Relaxed structures: R-3m PdCoO2(01-12) on P4/nmm TmOI(001)

6 cells of PdCoO2(01-12) on 7 of TmOI(001), with [2-1-10] along [110]; the film is strained by +3.6% and −3.3% in the plane and −0.1% along its normal. The learned potential PET-MAD placed the film on the substrate, for up to three pairs of terminations. DFT then relaxed up to 6 Å on each side of the interface, with the rest of the substrate held and the rest of the film rigid, and the same atoms of each slab alone.

The interface (30 Co, 28 I, 88 O, 30 Pd and 28 Tm atoms), relaxed in r2SCAN+rVV10:
204
Lattice="3.8527 3.8527 0 -15.4109 11.5582 0 0 0 43.2" pbc="T T F"
I -1.927 3.851 7.495
I 1.925 3.851 7.495
I -9.633 7.704 7.495
I -5.78 7.704 7.495
I -1.927 7.704 7.495
I -13.485 11.557 7.495
I -9.633 11.557 7.495
Tm 0.001 1.924 9.415
Tm -3.852 5.777 9.415
Tm 0.001 5.777 9.415
Tm -11.557 9.63 9.415
Tm -7.705 9.63 9.415
Tm -3.852 9.63 9.415
Tm -11.557 13.482 9.415
O -1.926 1.925 10.53
O 1.927 1.925 10.53
O -3.851 3.851 10.53
O 0.001 3.851 10.53
O -5.778 5.778 10.53
O -1.926 5.777 10.53
O -7.704 7.704 10.53
O -3.851 7.704 10.53
O -9.631 9.63 10.53
O -5.778 9.63 10.53
O -15.41 11.557 10.53
O -11.557 11.557 10.53
O -7.704 11.557 10.53
O -9.631 13.483 10.53
Tm -1.926 3.853 11.642
Tm 1.926 3.853 11.642
Tm -9.632 7.705 11.642
Tm -5.779 7.705 11.642
Tm -1.926 7.705 11.642
Tm -13.485 11.558 11.642
Tm -9.632 11.558 11.642
I 0 1.926 13.534
I -7.705 5.779 13.534
I -3.853 5.779 13.534
I 0 5.779 13.534
I -11.558 9.632 13.534
I -7.705 9.632 13.534
I -11.558 13.485 13.534
I -1.926 3.853 16.771
I 1.926 3.853 16.771
I -9.632 7.705 16.771
I -5.779 7.705 16.771
I -1.926 7.705 16.771
I -13.485 11.558 16.771
I -9.632 11.558 16.771
Tm -11.559 9.633 18.637
Tm -0.001 1.928 18.661
Tm -7.704 5.778 18.667
Tm -3.853 5.779 18.677
Tm 0.001 5.779 18.69
Tm -7.705 9.632 18.661
Tm -11.559 13.486 18.668
O -0.001 0.008 19.72
O -1.92 1.927 19.74
O 1.918 1.927 19.72
O 0 3.847 19.739
O -3.852 3.857 19.746
O -5.779 5.779 19.738
O -1.93 5.779 19.746
O -7.705 7.701 19.719
O -3.852 7.706 19.738
O -9.639 9.632 19.701
O -5.775 9.631 19.719
O -11.559 11.55 19.704
O -7.705 11.566 19.701
O -9.623 13.486 19.705
Tm -1.922 3.848 20.801
Tm 1.935 3.844 20.786
Tm -9.641 7.715 20.768
Tm -5.787 7.713 20.785
Tm -1.931 7.711 20.797
Tm -13.478 11.552 20.773
Tm -9.632 11.558 20.759
I -7.734 9.661 22.573
I -11.529 13.455 22.568
I -7.72 5.794 22.724
I -3.889 5.815 22.704
I 0.022 5.758 22.662
I -11.547 9.621 22.744
I 0.027 1.9 22.762
O -3.879 3.863 25.437
O -1.939 5.802 25.437
O -8.377 8.358 25.447
O -6.434 10.3 25.447
O -12.87 12.865 25.439
O -10.942 14.793 25.439
Co 0.787 1.136 25.919
Pd -2.51 2.507 25.936
Co 2.724 3.052 25.939
Pd -0.584 4.433 25.936
Co -3.705 5.628 25.903
Pd -7.004 7.001 25.932
Co -1.764 7.54 25.94
Co -10.118 8.189 25.941
Pd -5.077 8.928 25.932
Co -8.194 10.117 25.924
Pd -11.503 11.499 25.931
Pd -9.576 13.426 25.931
O -1.079 1.073 26.348
O 0.85 3.002 26.348
O -5.57 5.566 26.339
O -3.643 7.493 26.339
O -10.064 10.065 26.345
O -8.142 11.988 26.345
O -3.459 5.383 27.718
O -1.535 7.311 27.745
O -9.883 7.953 27.745
O -7.956 9.879 27.733
O -14.377 12.447 27.729
O -12.452 14.375 27.744
Co -0.787 0.785 28.204
Co 1.138 2.71 28.204
Pd -2.065 3.988 28.222
Co -5.28 5.279 28.2
Pd -0.139 5.915 28.231
Pd -8.485 6.556 28.231
Co -3.356 7.203 28.2
Pd -6.559 8.482 28.223
Co -9.777 9.775 28.204
Pd -12.982 11.052 28.226
Co -7.852 11.7 28.204
Pd -11.056 12.979 28.227
O -0.678 2.601 28.712
O 1.248 4.527 28.713
O -5.172 7.095 28.709
O -3.245 9.021 28.711
O -11.594 9.665 28.711
O -9.668 11.591 28.711
O -0.474 0.472 30.053
O 1.452 2.397 30.053
O -4.969 4.967 30.051
O -3.044 6.892 30.051
O -9.464 9.461 30.053
O -7.538 11.387 30.053
Co -0.364 2.287 30.554
Pd -3.575 3.571 30.553
Co 1.563 4.213 30.554
Pd -1.649 5.497 30.553
Co -4.858 6.782 30.554
Pd -8.07 8.066 30.553
Co -2.932 8.708 30.554
Co -11.28 9.35 30.554
Pd -6.144 9.992 30.553
Co -9.353 11.277 30.554
Pd -12.565 12.56 30.553
Pd -10.639 14.487 30.553
O -2.179 2.175 31.066
O -0.253 4.101 31.066
O -6.674 6.67 31.066
O -4.748 8.596 31.066
O -11.169 11.164 31.066
O -9.242 13.091 31.066
O -0.049 1.973 32.392
O 1.877 3.9 32.392
O -4.544 6.468 32.392
O -2.618 8.395 32.392
O -10.965 9.037 32.392
O -9.039 10.963 32.392
Co -1.864 1.859 32.908
Co 0.063 3.786 32.908
Pd -3.154 5.08 32.871
Co -6.359 6.354 32.908
Pd -1.227 7.006 32.871
Pd -9.575 7.649 32.871
Co -4.432 8.28 32.908
Pd -7.649 9.575 32.871
Co -10.853 10.849 32.908
Pd -14.07 12.143 32.871
Co -8.927 12.775 32.908
Pd -12.143 14.07 32.871
O -1.757 3.679 33.382
O 0.169 5.605 33.382
O -8.178 6.248 33.382
O -6.252 8.174 33.382
O -12.673 10.742 33.382
O -10.747 12.669 33.382
O -1.582 1.579 34.792
O 0.344 3.505 34.792
O -6.077 6.074 34.792
O -4.15 8 34.792
O -10.572 10.569 34.792
O -8.645 12.495 34.792
Pd -0.142 0.142 35.178
Pd 1.785 2.069 35.178
Co -1.535 3.456 35.188
Pd -4.636 4.637 35.178
Co 0.391 5.383 35.188
Co -7.956 6.025 35.188
Pd -2.71 6.564 35.178
Co -6.03 7.951 35.188
Pd -9.131 9.132 35.178
Co -12.451 10.52 35.188
Pd -7.205 11.058 35.178
Co -10.524 12.446 35.188
O -3.277 3.271 35.699
O -1.35 5.197 35.699
O -7.772 7.766 35.699
O -5.845 9.692 35.699
O -12.266 12.261 35.699
O -10.34 14.187 35.699

The strained slab of R-3m PdCoO2(01-12) alone (30 Co, 60 O and 30 Pd atoms), relaxed in r2SCAN+rVV10:
120
Lattice="3.8527 3.8527 0 -15.4109 11.5582 0 0 0 24" pbc="T T F"
O -3.884 3.879 6.869
O -1.957 5.806 6.869
O -8.379 8.375 6.869
O -6.452 10.301 6.869
O -12.874 12.869 6.869
O -10.947 14.796 6.869
Co 0.792 1.129 7.373
Pd -2.523 2.518 7.38
Co 2.719 3.056 7.373
Pd -0.597 4.445 7.38
Co -3.702 5.624 7.373
Pd -7.018 7.013 7.38
Co -1.776 7.551 7.373
Co -10.123 8.193 7.373
Pd -5.091 8.94 7.38
Co -8.197 10.119 7.373
Pd -11.512 11.508 7.381
Pd -9.586 13.434 7.381
O -1.084 1.08 7.789
O 0.842 3.006 7.79
O -5.579 5.575 7.79
O -3.653 7.501 7.79
O -10.074 10.069 7.79
O -8.147 11.996 7.79
O -3.471 5.392 9.184
O -1.544 7.318 9.184
O -9.892 7.961 9.184
O -7.966 9.887 9.184
O -14.387 12.455 9.184
O -12.46 14.382 9.184
Co -0.798 0.793 9.649
Co 1.128 2.719 9.649
Co -5.293 5.288 9.649
Co -3.367 7.214 9.649
Co -9.788 9.783 9.649
Co -7.861 11.709 9.649
Pd -2.076 3.998 9.674
Pd -0.15 5.924 9.674
Pd -8.498 6.566 9.674
Pd -6.571 8.492 9.674
Pd -12.992 11.061 9.674
Pd -11.066 12.987 9.674
O -0.689 2.611 10.158
O 1.237 4.537 10.158
O -5.184 7.105 10.158
O -3.258 9.032 10.158
O -11.606 9.674 10.158
O -9.679 11.6 10.158
O -0.488 0.482 11.5
O 1.438 2.408 11.5
O -4.983 4.977 11.5
O -3.056 6.903 11.5
O -9.478 9.472 11.5
O -7.551 11.398 11.5
Co -0.377 2.298 12.002
Pd -3.589 3.582 12.001
Co 1.549 4.224 12.002
Pd -1.663 5.508 12.001
Co -4.872 6.793 12.002
Pd -8.084 8.076 12.001
Co -2.946 8.719 12.002
Co -11.293 9.361 12.002
Pd -6.157 10.003 12.001
Co -9.367 11.288 12.002
Pd -12.579 12.571 12.001
Pd -10.652 14.498 12.001
O -2.193 2.186 12.514
O -0.266 4.112 12.514
O -6.688 6.68 12.514
O -4.761 8.607 12.514
O -11.182 11.175 12.514
O -9.256 13.101 12.514
O -0.063 1.984 13.84
O 1.864 3.91 13.84
O -4.557 6.479 13.84
O -2.631 8.405 13.84
O -10.979 9.047 13.84
O -9.052 10.974 13.84
Pd -3.167 5.091 14.319
Pd -1.241 7.017 14.319
Pd -9.589 7.659 14.319
Pd -7.662 9.586 14.319
Pd -14.083 12.154 14.319
Pd -12.157 14.081 14.319
Co -1.877 1.87 14.356
Co 0.049 3.796 14.356
Co -6.372 6.365 14.356
Co -4.446 8.291 14.356
Co -10.867 10.86 14.356
Co -8.941 12.786 14.356
O -1.771 3.69 14.829
O 0.155 5.616 14.829
O -8.192 6.258 14.829
O -6.266 8.185 14.829
O -12.687 10.753 14.829
O -10.761 12.68 14.829
O -1.595 1.59 16.239
O 0.331 3.516 16.239
O -6.09 6.085 16.239
O -4.164 8.011 16.239
O -10.585 10.579 16.239
O -8.659 12.506 16.239
Pd -0.155 0.153 16.626
Pd 1.771 2.08 16.626
Co -1.548 3.467 16.636
Pd -4.65 4.648 16.626
Co 0.378 5.394 16.636
Co -7.97 6.036 16.636
Pd -2.724 6.574 16.626
Co -6.043 7.962 16.636
Pd -9.145 9.143 16.626
Co -12.465 10.531 16.636
Pd -7.219 11.069 16.626
Co -10.538 12.457 16.636
O -3.29 3.282 17.147
O -1.364 5.208 17.147
O -7.785 7.777 17.147
O -5.859 9.703 17.147
O -12.28 12.271 17.147
O -10.354 14.198 17.147
